Relaxed surfaces of InTi5Rh6 (P-3m1)

Miller indices refer to the conventional cell with roughly a = 4.4 Å, c = 10.7 Å. A slab's termination, or an adsorbate's site, needn't be the most stable one. Unless it was free, the lattice is the bulk crystal's, which may come from another functional.

A (11-20) slab (5 In, 30 Rh and 25 Ti atoms), relaxed in r2SCAN+rVV10:
60
Lattice="7.5285 0 0 0 11.0304 0 0 0 23.3931" pbc="T T F"
In 3.764 0 7.04
Ti 3.764 5.515 7.238
Ti 6.285 3.679 7.258
Ti 1.243 7.352 7.258
Ti 1.264 1.793 7.374
Ti 6.264 9.237 7.374
Rh 6.281 1.114 7.522
Rh 3.81 2.9 7.536
Rh 1.262 4.596 7.529
Rh 6.266 6.435 7.529
Rh 3.719 8.13 7.536
Rh 1.247 9.916 7.522
Rh 2.441 1.178 9.545
Ti 4.968 1.78 9.478
Rh 7.458 2.888 9.506
Ti 2.491 3.728 9.469
Rh 5.002 4.592 9.535
Ti 0 5.515 9.453
Rh 2.526 6.438 9.535
Ti 5.037 7.303 9.469
Rh 0.07 8.142 9.506
Ti 2.561 9.251 9.478
Rh 5.087 9.852 9.545
In 0 0 9.626
In 3.764 0 11.697
Rh 6.221 1.263 11.697
Ti 1.225 1.852 11.697
Rh 3.708 2.894 11.697
Ti 6.232 3.734 11.697
Rh 1.214 4.57 11.697
Ti 3.764 5.515 11.697
Rh 6.314 6.46 11.697
Ti 1.297 7.296 11.697
Rh 3.821 8.136 11.697
Ti 6.304 9.179 11.697
Rh 1.308 9.767 11.697
In 0 0 13.767
Rh 2.441 1.178 13.848
Rh 5.087 9.852 13.848
Ti 4.968 1.78 13.915
Rh 7.458 2.888 13.887
Ti 2.491 3.728 13.924
Rh 5.002 4.592 13.858
Ti 0 5.515 13.94
Rh 2.526 6.438 13.858
Ti 5.037 7.303 13.924
Rh 0.07 8.142 13.887
Ti 2.561 9.251 13.915
Rh 6.281 1.114 15.871
Rh 3.81 2.9 15.857
Rh 1.262 4.596 15.864
Rh 6.266 6.435 15.864
Rh 3.719 8.13 15.857
Rh 1.247 9.916 15.871
Ti 1.264 1.793 16.019
Ti 6.264 9.237 16.019
Ti 6.285 3.679 16.136
Ti 1.243 7.352 16.136
Ti 3.764 5.515 16.155
In 3.764 0 16.353

A (01-14) slab (5 In, 30 Rh and 25 Ti atoms), relaxed in r2SCAN+rVV10:
60
Lattice="4.3466 0 0 0 18.6649 0 0 0 24.1946" pbc="T T F"
In 0 18.503 7.351
Ti 0 6.104 7.516
Ti 0 9.204 7.604
Ti 0 12.31 7.619
Ti 0 3.008 7.747
Ti 0 15.401 7.655
Rh 2.173 4.662 7.773
Rh 2.173 1.435 7.856
Rh 2.173 7.688 7.893
Rh 2.173 10.789 7.927
Rh 2.173 13.839 7.923
Rh 2.173 16.849 7.924
Rh 0 4.743 9.693
Rh 0 7.792 9.829
Ti 2.173 18.539 9.763
In 2.173 3.031 9.94
Ti 2.173 6.116 9.851
Ti 2.173 9.236 9.851
Ti 2.173 12.307 9.877
Rh 0 13.819 9.918
Ti 2.173 15.39 9.889
Rh 0 1.273 10.009
Rh 0 10.784 9.983
Rh 0 16.855 9.956
Rh 2.173 7.781 11.91
Ti 0 2.959 12.049
Rh 2.173 1.303 12.139
In 0 6.073 12.097
Ti 0 9.187 12.146
Rh 2.173 10.843 12.055
Ti 0 12.337 12.127
Rh 2.173 13.855 12.11
Ti 0 15.406 12.097
Rh 2.173 16.956 12.084
Ti 0 18.474 12.067
Rh 2.173 4.365 12.284
Rh 0 1.362 14.211
Rh 0 10.874 14.186
Rh 0 13.956 14.239
Ti 2.173 2.911 14.344
Ti 2.173 6.031 14.343
In 2.173 9.115 14.254
Ti 2.173 15.421 14.306
Rh 0 16.992 14.277
Ti 2.173 18.505 14.317
Rh 0 4.355 14.366
Ti 2.173 12.272 14.432
Rh 0 7.404 14.501
Rh 2.173 1.358 16.268
Rh 2.173 4.459 16.302
Rh 2.173 10.711 16.339
Rh 2.173 13.963 16.271
Rh 2.173 16.972 16.272
Rh 2.173 7.484 16.422
Ti 0 9.139 16.448
Ti 0 15.41 16.539
Ti 0 2.942 16.591
Ti 0 18.501 16.575
Ti 0 6.043 16.678
In 0 12.308 16.844

A (0001) slab (2 In, 12 Rh and 10 Ti atoms), relaxed in r2SCAN+rVV10:
24
Lattice="4.3466 0 0 0 7.5285 0 0 0 25.7304" pbc="T T F"
In 0 0.069 7.477
Rh 0 2.582 8.658
Rh 2.173 6.386 8.687
Ti 2.173 1.341 9.113
Ti 0 5.06 9.077
Rh 2.173 3.838 10.262
Rh 0 7.5 10.423
Ti 0 2.512 10.972
Ti 2.173 6.289 11.055
Rh 2.173 1.28 11.989
Rh 0 5.003 11.989
Ti 2.173 3.752 12.805
Ti 0 0.012 12.925
Rh 0 2.484 13.741
Rh 2.173 6.289 13.741
Ti 0 5.003 14.675
Ti 2.173 1.252 14.759
Rh 2.173 3.793 15.307
Rh 0 7.455 15.468
Ti 0 2.423 16.618
Ti 2.173 6.233 16.654
Rh 0 4.907 17.044
Rh 2.173 1.182 17.072
In 2.173 3.695 18.253

A (12-34) slab (9 In, 54 Rh and 45 Ti atoms), relaxed in r2SCAN+rVV10:
108
Lattice="11.4999 0 0 -4.9285 12.4119 0 0 0 25.1541" pbc="T T F"
In -4.819 12.316 7.37
Ti -1.525 4.072 7.589
Ti 3.328 6.102 7.608
Ti -3.225 8.189 7.621
Rh 2.585 0.936 7.705
Ti 4.927 2.023 7.681
Ti 1.641 10.238 7.695
Rh 7.512 3.271 7.792
Rh 0.931 5.032 7.795
Rh 5.807 7.136 7.796
Rh -0.772 9.213 7.809
Rh 4.301 11.054 7.81
In 7.53 0.637 8.416
Ti -0.695 6.822 8.612
Ti -2.39 11.013 8.649
Ti 0.987 2.615 8.652
Ti 5.855 4.797 8.658
Ti 4.229 8.843 8.697
Rh 10.046 1.909 8.759
Rh 3.488 3.8 8.786
Rh 8.401 5.896 8.817
Rh 1.86 7.862 8.874
Rh 6.818 9.805 8.858
Rh 0.117 11.944 8.859
Rh 5.748 2.374 10.001
Ti 8.223 3.299 10.033
Rh -0.885 4.48 10.023
Ti 1.622 5.424 9.998
Ti 6.544 7.448 10.021
Ti -0.031 9.499 10.008
Ti 4.946 11.662 9.979
Rh -2.472 8.436 10.124
Rh 2.444 10.511 10.074
Rh 0.81 0.018 10.22
In 3.263 1.278 10.173
Rh 4.059 6.344 10.163
Rh 1.632 3.243 11.177
Rh 6.53 5.115 11.246
Ti 0.85 12.3 11.245
Ti 4.123 3.976 11.322
Ti 9.02 6.11 11.261
Rh -0.026 7.085 11.324
Ti 2.473 8.155 11.285
Rh 4.895 9.218 11.281
Ti 7.39 10.169 11.283
Rh -1.645 11.096 11.315
Rh 8.203 0.68 11.371
In 10.689 1.97 11.353
Rh 9 3.939 12.458
Rh 2.448 5.832 12.55
Rh 0.863 9.876 12.549
Ti 1.642 0.534 12.58
In 6.571 2.609 12.577
Ti 0 4.684 12.574
Ti 4.915 6.776 12.573
Rh 7.352 7.755 12.605
Ti -1.643 8.815 12.577
Ti 3.299 10.854 12.581
Rh 5.767 11.799 12.604
Rh 4.142 1.279 12.696
Ti 9.02 1.242 13.832
In 2.454 3.249 13.801
Rh 4.939 4.539 13.784
Rh -1.641 6.534 13.839
Rh -3.259 10.546 13.83
Rh 6.613 0.104 13.908
Ti 7.364 5.331 13.909
Ti 0.824 7.461 13.872
Rh 3.319 8.413 13.873
Ti 5.742 9.475 13.869
Ti -0.806 11.521 13.893
Rh 0.011 1.976 13.977
Rh 0.833 5.2 14.934
In 9.879 3.941 14.981
Rh -0.814 9.194 15.03
Rh 4.155 11.287 14.991
Rh 2.528 0.739 15.131
Ti 4.92 1.92 15.121
Rh 5.77 7.12 15.08
Ti 8.245 8.131 15.146
Ti 1.67 10.183 15.133
Rh 7.394 2.845 15.153
Ti 3.268 5.968 15.175
Ti 6.592 12.206 15.156
Rh 8.097 5.687 16.295
Rh 1.396 7.826 16.296
Rh 6.354 9.769 16.28
Rh -0.186 11.735 16.337
Rh 9.655 1.419 16.368
Rh 3.096 3.31 16.395
Ti 7.288 0.422 16.496
Ti 0.655 2.604 16.502
Ti -0.896 6.617 16.505
Ti 3.985 8.788 16.457
Ti -2.59 10.808 16.542
In 5.612 4.582 16.738
Rh 3.914 6.576 17.344
Rh -2.514 8.418 17.345
Rh 0.712 0.186 17.359
Rh 5.631 1.948 17.362
Rh -0.942 4.283 17.449
Rh 2.407 10.495 17.358
Ti 8.216 3.196 17.473
Ti 6.574 7.393 17.459
Ti -0.061 9.442 17.533
Ti 4.886 11.529 17.546
Ti 3.168 1.147 17.565
In 1.534 5.315 17.784

A (21-30) slab (8 In, 48 Rh and 40 Ti atoms), relaxed in r2SCAN+rVV10:
96
Lattice="11.0304 0 0 0 11.4999 0 0 0 25.6077" pbc="T T F"
In 10.984 8.069 7.534
Ti 1.849 10.526 7.532
Ti 7.244 10.594 7.46
Rh 4.557 10.521 7.611
Rh 9.766 10.487 7.625
Ti 5.473 8.148 7.773
Rh 8.046 8.218 8.028
Rh 2.784 8.17 8.078
Ti 3.658 5.738 8.211
Ti 9.176 5.788 8.317
Rh 1.108 5.742 8.476
Rh 6.391 5.762 8.49
Ti 7.318 3.295 8.647
Ti 1.871 3.309 8.756
In 11.004 0.964 8.929
Rh 4.576 3.321 8.947
Rh 9.827 3.391 8.897
Ti 5.431 0.88 9.051
Rh 8.062 0.817 9.229
Rh 2.775 0.788 9.321
Ti 9.27 9.827 9.723
Ti 3.736 9.865 9.717
Rh 1.063 9.939 9.778
Rh 6.49 9.867 9.81
Rh 9.858 7.331 10.247
Ti 1.76 7.427 10.184
Rh 4.563 7.386 10.231
Ti 7.28 7.392 10.191
Ti 5.513 4.927 10.622
Rh 8.144 4.904 10.665
Rh 2.87 4.977 10.653
In 0.005 4.927 10.758
Ti 9.247 2.434 11.072
Rh 1.219 2.493 11.098
Ti 3.762 2.472 11.082
Rh 6.538 2.463 11.121
Ti 1.805 0.031 11.615
Rh 4.676 0.026 11.598
Rh 9.951 0.01 11.597
Ti 7.363 11.497 11.557
In 11.003 8.994 12.142
Rh 2.847 9.101 12.128
Ti 5.492 9.053 12.132
Rh 8.123 9.016 12.174
Rh 6.474 6.535 12.598
Rh 1.265 6.601 12.59
Ti 3.729 6.613 12.583
Ti 9.173 6.559 12.586
Ti 1.858 4.119 13.022
Rh 4.556 4.143 13.009
Ti 7.302 4.065 13.024
Rh 9.765 4.077 13.018
Rh 2.907 1.663 13.434
Ti 5.539 1.626 13.475
Rh 8.183 1.577 13.48
In 0.027 1.685 13.465
Ti 9.225 10.647 13.992
Rh 1.08 10.668 14.011
Rh 6.355 10.652 14.01
Ti 3.667 10.682 14.051
Ti 1.783 8.244 14.536
Rh 4.492 8.215 14.487
Ti 7.268 8.206 14.525
Rh 9.811 8.185 14.51
In 11.025 5.751 14.85
Rh 2.886 5.774 14.942
Rh 8.161 5.702 14.954
Ti 5.517 5.751 14.985
Rh 1.172 3.348 15.361
Ti 3.751 3.286 15.417
Rh 6.467 3.292 15.376
Ti 9.27 3.252 15.424
Rh 9.968 0.74 15.83
Rh 4.54 0.811 15.797
Ti 7.294 0.814 15.89
Ti 1.761 0.852 15.885
Rh 8.255 9.89 16.287
Rh 2.968 9.861 16.379
Ti 5.6 9.799 16.557
Rh 1.204 7.287 16.711
Rh 6.455 7.358 16.661
In 0.026 9.715 16.679
Ti 9.16 7.369 16.852
Ti 3.713 7.383 16.961
Rh 4.639 4.917 17.117
Rh 9.923 4.937 17.131
Ti 1.854 4.891 17.291
Ti 7.373 4.94 17.397
Rh 8.247 2.508 17.529
Rh 2.984 2.46 17.58
Ti 5.557 2.531 17.835
Rh 1.265 0.192 17.983
Rh 6.474 0.158 17.997
Ti 3.786 0.085 18.148
Ti 9.181 0.153 18.076
In 0.047 2.61 18.074

A (12-32) slab (8 In, 48 Rh and 40 Ti atoms), relaxed in r2SCAN+rVV10:
96
Lattice="11.4999 0 0 3.2857 11.3915 0 0 0 25.7835" pbc="T T F"
Ti 2.498 3.586 7.726
Rh 11.649 2.722 7.761
Ti 9.915 9.186 7.809
In 3.335 11.289 7.852
Rh 12.372 9.898 8.048
Rh 4.952 4.477 8.119
Ti 7.371 5.64 8.131
Rh 2.55 1.184 8.42
Ti 12.347 7.523 8.512
Ti 4.916 1.956 8.55
Rh 9.819 6.656 8.586
Ti 9.894 4.035 8.867
Rh 7.487 3.236 8.953
Rh 3.35 8.583 8.981
Ti 5.713 9.771 8.964
In 7.419 0.431 9.053
Rh 12.409 5.061 9.315
Ti 3.361 6.039 9.295
Rh 8.236 10.519 9.256
Rh 9.846 1.391 9.75
Rh 5.863 6.99 9.751
Ti 8.146 8.049 9.812
Ti 0.768 2.277 9.917
Rh 10.686 8.997 10.137
Rh 3.232 3.426 10.178
Ti 13.154 10.108 10.291
Ti 5.738 4.387 10.351
Rh 4.121 10.935 10.645
Rh 8.231 5.362 10.708
In 3.286 0.7 10.882
Ti 10.629 6.412 10.893
Rh 5.738 1.876 10.981
Rh 13.068 7.377 11.082
Ti 8.236 2.676 11.265
Ti 4.066 8.36 11.251
Rh 10.623 3.822 11.471
Rh 6.457 9.355 11.516
Ti 1.61 4.76 11.726
Ti 9.052 10.506 11.667
Rh 4.038 5.734 11.953
Rh 11.458 11.196 11.951
Ti 6.58 6.784 12.175
In 10.645 1.053 12.254
Rh 8.966 8.002 12.3
Rh 1.603 2.305 12.423
Ti 4.114 3.065 12.678
Ti 11.496 8.73 12.651
Rh 6.531 4.206 12.894
Rh 14.004 9.673 12.889
Ti 9.04 5.149 13.133
Ti 4.921 10.815 13.105
Rh 4.147 0.183 13.361
In 6.604 1.434 13.53
Rh 11.57 5.877 13.484
Ti 2.456 7.095 13.609
Rh 9.078 2.683 13.832
Rh 4.997 8.145 13.83
Ti 11.483 3.373 14.116
Ti 7.426 9.119 14.057
Rh 2.578 4.525 14.267
Rh 9.912 10.057 14.312
Ti 4.97 5.519 14.532
Ti 12.299 11.203 14.518
Rh 7.468 6.502 14.702
Rh 11.512 0.612 14.802
In 2.464 1.788 14.902
Ti 9.907 7.467 14.891
Rh 4.915 2.944 15.138
Rh 12.304 8.517 15.076
Ti 3.297 9.493 15.432
Ti 7.382 3.771 15.493
Rh 9.849 4.882 15.647
Rh 5.803 10.453 15.605
Ti 4.982 0.21 15.867
Rh 7.403 1.097 16.033
Ti 12.389 5.83 15.971
Rh 3.173 6.89 16.032
Rh 12.3 3.361 16.527
Ti 5.674 7.84 16.489
Rh 8.127 8.818 16.469
In 9.831 2.056 16.731
Ti 3.322 4.108 16.819
Rh 5.686 5.297 16.802
Rh 13.048 10.643 16.831
Ti 10.642 9.844 16.917
Ti 0.834 0.531 17.233
Rh 10.717 7.223 17.198
Ti 8.189 6.356 17.272
Rh 3.2 1.303 17.363
Rh 8.163 3.981 17.735
Ti 13.164 8.239 17.652
Rh 4.083 9.402 17.665
In 5.701 2.591 17.931
Ti 10.62 4.693 17.974
Rh 8.887 11.157 18.023
Ti 6.538 10.293 18.057

A (11-22) slab (6 In, 36 Rh and 30 Ti atoms), relaxed in r2SCAN+rVV10 with the first 30 atoms held:
72
Lattice="7.5285 0 0 0 11.8559 0 0 0 27.9086" pbc="T T F"
Ti 5.019 0.095 11.587
Ti 1.255 5.962 11.563
Rh 3.764 6.784 11.887
Rh 0 1.088 11.978
Ti 2.509 1.91 12.302
Ti 6.274 7.777 12.278
Rh 1.255 8.266 12.471
Rh 5.019 2.613 12.579
Ti 0 3.538 12.943
In 3.764 9.466 12.943
Rh 2.509 4.462 13.308
Rh 6.274 10.665 13.416
Ti 5.019 5.165 13.585
Ti 1.255 11.154 13.609
Rh 0 5.987 13.909
Rh 3.764 0.291 14
Ti 6.274 1.113 14.324
Ti 2.509 6.98 14.3
Rh 5.019 7.47 14.493
Rh 1.255 1.816 14.601
Ti 3.764 2.741 14.965
In 0 8.669 14.965
Rh 6.274 3.666 15.33
Rh 2.509 9.868 15.438
Ti 1.255 4.369 15.607
Ti 5.019 10.357 15.631
Rh 3.764 5.19 15.931
Rh 0 11.35 16.022
Ti 2.509 0.316 16.346
Ti 6.274 6.184 16.322
Rh 2.54 1.354 7.523
Ti 4.989 1.853 7.71
Rh 7.48 2.768 8.18
Ti 2.478 3.623 8.235
Rh 4.965 4.273 8.78
Ti 7.467 5.198 8.806
In 3.735 11.03 8.797
Rh 6.149 0.384 9.446
Rh 2.449 5.964 9.428
Ti 1.202 0.9 9.543
Ti 4.986 6.88 9.46
Rh 3.673 1.912 9.964
Rh 7.42 7.446 10.026
Ti 2.455 8.478 10.157
Ti 6.279 2.694 10.275
Rh 4.913 9.152 10.526
Rh 1.283 3.448 10.631
In 7.526 10.187 10.704
Ti 3.762 4.366 10.908
Rh 6.233 5.205 11.294
Rh 2.479 11.391 11.397
Rh 1.285 6.743 16.512
Rh 5.059 1.074 16.615
Ti 0.002 1.913 17
In 3.767 7.948 17.205
Rh 2.482 2.83 17.278
Rh 6.379 8.982 17.383
Ti 5.013 3.584 17.633
Ti 1.309 9.656 17.751
Rh 0.092 4.367 17.944
Rh 3.873 10.688 17.882
Ti 2.563 5.379 18.365
Ti 6.307 11.254 18.449
Rh 1.316 0.315 18.481
Rh 5.143 5.895 18.462
Ti 3.826 1.081 19.102
Rh 6.327 2.006 19.129
In 0.029 7.104 19.111
Ti 1.286 2.656 19.673
Rh 3.813 3.511 19.729
Ti 6.304 4.425 20.199
Rh 1.224 4.924 20.386

A (11-21) slab (5 In, 30 Rh and 25 Ti atoms), relaxed in r2SCAN+rVV10 with the first 23 atoms held:
60
Lattice="7.5285 0 0 3.7642 11.2424 0 0 0 25.1123" pbc="T T F"
Ti 3.764 4.991 10.548
Rh 6.274 5.966 10.741
Ti 8.783 6.707 10.887
Rh 3.764 7.574 11.057
Ti 6.274 8.622 11.264
Rh 8.783 9.138 11.365
In 3.764 10.402 11.615
Rh 2.509 0.424 11.864
Ti 5.019 0.94 11.965
Rh 7.528 1.988 12.172
Ti 2.509 2.854 12.343
Rh 5.019 3.596 12.489
Ti 7.528 4.571 12.681
Rh 2.509 5.546 12.873
Ti 5.019 6.287 13.019
Rh 7.528 7.154 13.19
Ti 10.038 8.202 13.396
Rh 5.019 8.717 13.498
In 7.528 9.982 13.747
Rh 6.274 0.004 13.996
Ti 1.255 0.52 14.098
Rh 3.764 1.568 14.304
Ti 6.274 2.434 14.475
In 7.548 0.108 7.378
Rh 2.473 1.356 7.761
Ti 5.041 1.934 7.798
Ti 2.524 3.755 8.024
Rh 7.511 2.866 8.125
Ti 7.509 5.458 8.294
Rh 5.023 4.514 8.463
Ti 4.999 7.195 8.654
Rh 2.467 6.277 8.793
Ti 10 8.917 9.049
Rh 7.455 7.89 9.087
In 7.505 10.69 9.236
Rh 4.914 9.617 9.308
Rh 6.175 0.708 9.766
Ti 1.253 1.367 9.828
Rh 3.752 2.393 10.049
Ti 6.288 3.25 10.206
Rh 8.797 4.054 10.397
Rh 1.279 3.275 14.592
Ti 3.757 4.154 14.841
Rh 6.207 5.101 14.942
Ti 8.744 5.938 15.179
Rh 3.772 6.78 15.329
Ti 6.322 7.846 15.61
Rh 8.888 8.52 15.646
Rh 6.351 10.752 15.998
Ti 5.045 0.193 16.248
In 3.799 9.721 16.188
Rh 7.649 1.285 16.253
Rh 5.076 2.838 16.564
Ti 2.549 1.943 16.688
Rh 2.549 4.622 16.903
Ti 7.571 3.708 17.04
Rh 7.6 6.244 17.242
Ti 5.033 5.392 17.323
Ti 2.507 7.209 17.524
Rh 5.003 7.731 17.648

A (10-10) slab (3 In, 18 Rh and 15 Ti atoms), relaxed in r2SCAN+rVV10 with the first 12 atoms held:
36
Lattice="4.3466 0 0 0 11.0304 0 0 0 24.7379" pbc="T T F"
Rh 0 1.289 11.114
Ti 0 3.766 11.114
Rh 0 6.509 11.114
Ti 0 9.216 11.114
Ti 2.173 1.815 12.369
Rh 2.173 4.521 12.369
Ti 2.173 7.265 12.369
Rh 2.173 9.741 12.369
In 0 0 13.624
Rh 0 2.882 13.624
Ti 0 5.515 13.624
Rh 0 8.148 13.624
Ti 2.173 3.657 7.42
Rh 2.173 1.137 7.547
Ti 2.173 9.195 7.498
Rh 2.173 6.41 7.576
Ti 0 7.271 8.448
Ti 0 1.752 8.534
Rh 0 9.849 8.623
Rh 0 4.44 8.658
Ti 2.173 5.556 9.767
Rh 2.173 2.915 9.863
Rh 2.173 8.22 9.878
In 2.173 0.021 9.955
Rh 2.173 1.124 14.796
Rh 2.173 6.436 14.826
Ti 2.173 3.697 14.944
Ti 2.173 9.271 14.928
Rh 0 4.844 16.091
Rh 0 10.165 16.079
Ti 0 7.457 16.22
Ti 0 1.875 16.289
Rh 2.173 2.947 17.126
Rh 2.173 8.249 17.099
Ti 2.173 5.566 17.317
In 2.173 0.095 17.508

A (01-11) slab (6 In, 36 Rh and 30 Ti atoms), relaxed in r2SCAN+rVV10:
72
Lattice="4.3466 0 0 0 23.3099 0 0 0 25.4028" pbc="T T F"
Ti 0 20.527 7.549
Ti 0 5.187 7.642
Ti 2.173 8.766 7.663
Rh 0 9.904 8.439
Rh 0 18.023 8.449
Rh 2.173 21.581 8.37
Rh 0 2.746 8.52
Rh 2.173 6.266 8.537
Rh 2.173 14.313 8.614
In 0 0.003 8.723
In 2.173 11.586 8.769
Ti 2.173 19.17 9.012
Ti 0 15.458 9.064
Ti 2.173 3.711 9.151
Ti 0 7.61 9.235
Rh 0 12.812 10.035
Rh 0 20.631 10.046
Rh 2.173 1.208 10.055
Rh 2.173 16.723 10.095
Rh 0 5.096 10.215
Rh 2.173 8.852 10.153
Ti 0 18.038 10.792
Ti 2.173 21.984 10.808
Ti 0 2.416 10.935
Ti 0 10.327 10.892
Ti 2.173 14.041 10.884
Ti 2.173 6.394 11.066
Rh 0 15.481 11.705
Rh 2.173 19.382 11.732
Rh 2.173 3.891 11.827
Rh 2.173 11.355 11.784
Rh 0 23.047 11.792
Rh 0 7.781 11.954
Ti 2.173 16.726 12.583
Ti 0 20.621 12.629
In 2.173 1.216 12.701
In 0 12.871 12.701
Ti 0 5.12 12.774
Ti 2.173 9.016 12.82
Rh 0 17.96 13.448
Rh 0 2.695 13.61
Rh 2.173 14.387 13.619
Rh 2.173 21.851 13.575
Rh 2.173 6.36 13.671
Rh 0 10.261 13.697
Ti 2.173 19.347 14.337
Ti 0 0.015 14.468
Ti 2.173 11.701 14.519
Ti 0 15.415 14.511
Ti 2.173 3.758 14.595
Ti 0 7.703 14.611
Rh 2.173 16.889 15.249
Rh 0 20.645 15.188
Rh 2.173 1.223 15.347
Rh 2.173 9.018 15.308
Rh 0 5.11 15.357
Rh 0 12.929 15.368
Ti 0 18.131 16.167
Ti 0 10.284 16.339
Ti 2.173 22.031 16.252
Ti 2.173 6.571 16.391
In 2.173 14.155 16.633
In 0 2.428 16.679
Rh 2.173 11.429 16.789
Rh 2.173 19.475 16.866
Rh 0 22.996 16.883
Rh 2.173 4.161 17.033
Rh 0 7.719 16.954
Rh 0 15.838 16.963
Ti 2.173 16.976 17.74
Ti 0 20.554 17.761
Ti 0 5.214 17.854

A (11-26) slab (8 In, 48 Rh and 40 Ti atoms), relaxed in r2SCAN+rVV10:
96
Lattice="7.5285 0 0 0 17.0793 0 0 0 25.8144" pbc="T T F"
Rh 0.059 1.888 7.557
Rh 2.595 7.548 7.632
Rh 5.993 16.252 7.607
In 7.526 13.95 7.83
Ti 2.474 2.387 8.033
Ti 5.091 8.054 8.01
Ti 1.11 16.69 8.026
Ti 3.803 5.345 8.052
Ti 6.542 10.938 8.246
Rh 7.428 8.734 8.722
Rh 3.552 0.321 8.829
Rh 4.828 3.113 8.88
Rh 6.125 5.919 8.964
Rh 1.186 11.784 9.006
Rh 2.507 14.609 8.965
Ti 7.419 3.675 9.217
Ti 1.135 6.435 9.223
In 3.846 12.173 9.174
Ti 6.141 0.854 9.293
Ti 5.013 15.004 9.315
Ti 2.409 9.38 9.367
Rh 4.927 9.687 9.793
Rh 1.158 1.472 10.116
Rh 2.359 4.225 10.071
Rh 3.67 6.908 10.086
Rh 0.026 15.87 10.145
Rh 6.294 12.947 10.297
Ti 3.702 1.917 10.781
Ti 4.955 4.717 10.806
Ti 6.227 7.634 10.84
Ti 1.288 13.423 10.801
Ti 2.494 16.209 10.789
In 7.515 10.419 10.937
Rh 1.227 7.938 11.244
Rh 6.242 2.497 11.541
Rh 7.5 5.213 11.473
Rh 5.04 16.743 11.507
Rh 3.814 14.005 11.618
Rh 2.567 11.303 11.66
Ti 5.032 11.646 12.142
Ti 7.521 0.258 12.202
Ti 1.199 3.059 12.163
Ti 2.438 5.925 12.219
In 3.734 8.813 12.181
Ti 6.295 14.538 12.218
Rh 5.006 6.35 12.657
Rh 3.725 3.544 12.814
Rh 2.524 0.806 12.867
Rh 1.24 15.101 12.948
Rh 0.04 12.362 13
Rh 6.287 9.557 13.158
Ti 4.997 1.368 13.596
In 0.03 7.094 13.634
Ti 1.326 9.982 13.596
Ti 3.772 15.649 13.613
Ti 6.261 4.261 13.673
Ti 2.565 12.847 13.651
Rh 7.479 1.902 14.197
Rh 1.197 4.603 14.154
Rh 3.792 10.694 14.342
Rh 5.05 13.41 14.273
Rh 6.252 16.243 14.308
Rh 2.538 7.968 14.57
In 3.778 5.488 14.878
Ti 2.476 2.484 15.013
Ti 5.066 8.272 14.974
Ti 6.337 11.189 15.008
Ti 0.062 13.99 15.034
Ti 1.27 16.777 15.026
Rh 4.999 2.96 15.518
Rh 3.739 0.037 15.67
Rh 0.095 8.998 15.728
Rh 1.405 11.681 15.744
Rh 2.606 14.435 15.698
Rh 6.365 6.22 16.021
Ti 1.356 6.527 16.448
Ti 6.28 0.902 16.499
Ti 5.152 15.053 16.522
In 7.446 3.733 16.641
Ti 2.63 9.472 16.592
Ti 3.874 12.232 16.598
Rh 1.258 1.298 16.85
Rh 2.578 4.122 16.808
Rh 5.168 9.988 16.851
Rh 6.464 12.794 16.935
Rh 0.212 15.586 16.985
Rh 3.865 7.172 17.092
Ti 4.751 4.968 17.568
Ti 6.201 7.853 17.804
Ti 7.49 10.562 17.763
Ti 1.29 13.519 17.782
Ti 2.654 16.296 17.789
In 3.767 1.957 17.984
Rh 1.169 8.358 18.183
Rh 5.3 16.734 18.208
Rh 3.705 14.018 18.257

A (21-32) slab (8 In, 48 Rh and 40 Ti atoms), relaxed in r2SCAN+rVV10:
96
Lattice="11.4999 0 0 -3.2857 11.3915 0 0 0 25.6838" pbc="T T F"
Rh 2.567 1.365 7.576
Rh 6.69 6.764 7.593
Rh 0.142 3.013 7.71
In 4.112 11.242 7.866
Ti 4.972 1.726 8.149
Ti 2.589 3.689 8.115
Ti 0.091 5.422 8.085
Ti 9.038 7.45 8.054
Ti 6.575 9.373 8.112
Rh -2.552 9.788 8.806
Rh 9.849 0.611 8.866
Rh 4.93 4.242 8.933
Rh -0.112 7.849 8.872
Rh 7.402 2.463 9.001
Rh 2.379 6.164 8.963
In 0.057 10.617 9.045
Ti 4.847 6.938 9.198
Ti 9.825 3.187 9.335
Ti 7.359 5.073 9.309
Ti 2.457 8.807 9.281
Ti 0.849 1.189 9.37
Rh 4.893 9.396 9.974
Rh 5.691 0.288 10.145
Rh 9.792 5.721 10.084
Rh 7.418 7.686 10.069
Rh 3.294 2.083 10.168
Rh 0.85 3.921 10.196
Ti 8.24 0.857 10.749
Ti 0.785 6.566 10.798
Ti -1.642 8.514 10.779
Ti 5.793 2.873 10.859
Ti 3.339 4.691 10.88
In 7.372 10.375 10.861
Rh 5.682 5.806 11.358
Rh 3.244 7.387 11.428
Rh 0.847 9.134 11.389
Rh 10.782 1.731 11.476
Rh -1.568 11.279 11.464
Rh 8.346 3.416 11.563
Ti 4.121 0.403 12.138
Ti 8.142 6.093 12.078
Ti 1.642 2.415 12.222
Ti -0.771 4.241 12.245
Ti 5.686 8.172 12.153
In 3.321 10.032 12.154
Rh 1.67 5.306 12.798
Rh -0.874 6.863 12.797
Rh 8.188 8.541 12.755
Rh 6.624 1.33 12.887
Rh 4.08 2.887 12.886
Rh 5.776 11.043 12.929
Ti 6.521 3.952 13.439
Ti 0.064 0.021 13.531
Ti 4.108 5.778 13.461
Ti 1.629 7.79 13.545
In -0.857 9.553 13.53
Ti 9.108 2.1 13.606
Rh 8.903 4.777 14.121
Rh 6.468 6.462 14.208
Rh 4.032 8.306 14.22
Rh 2.506 0.806 14.256
Rh 0.068 2.387 14.325
Rh 1.617 10.451 14.295
Ti 2.411 3.502 14.804
Ti -0.043 5.32 14.825
In 6.592 9.21 14.823
Ti 4.965 1.627 14.885
Ti 9.01 7.336 14.935
Ti 4.106 11.071 14.905
Rh 4.9 4.272 15.488
Rh 2.456 6.11 15.516
Rh 0.058 7.905 15.538
Rh 9.831 0.507 15.615
Rh 7.458 2.472 15.599
Rh -2.429 10.189 15.71
Ti 7.425 5.006 16.348
Ti 4.901 7.004 16.314
Ti 9.891 3.12 16.375
Ti 0.007 10.777 16.403
Ti 0.903 1.255 16.485
In 2.407 8.967 16.639
Rh 3.371 2.029 16.721
Rh -1.652 5.73 16.683
Rh 5.862 0.344 16.812
Rh 0.82 3.951 16.751
Rh 7.401 7.582 16.818
Rh 5.017 9.796 16.878
Ti 0.778 6.467 17.535
Ti 8.212 0.743 17.63
Ti 5.659 2.771 17.599
Ti 3.161 4.504 17.568
Ti 7.389 10.212 17.572
In -1.648 8.342 17.818
Rh 5.608 5.18 17.974
Rh 10.56 1.429 18.091
Rh 3.183 6.828 18.108
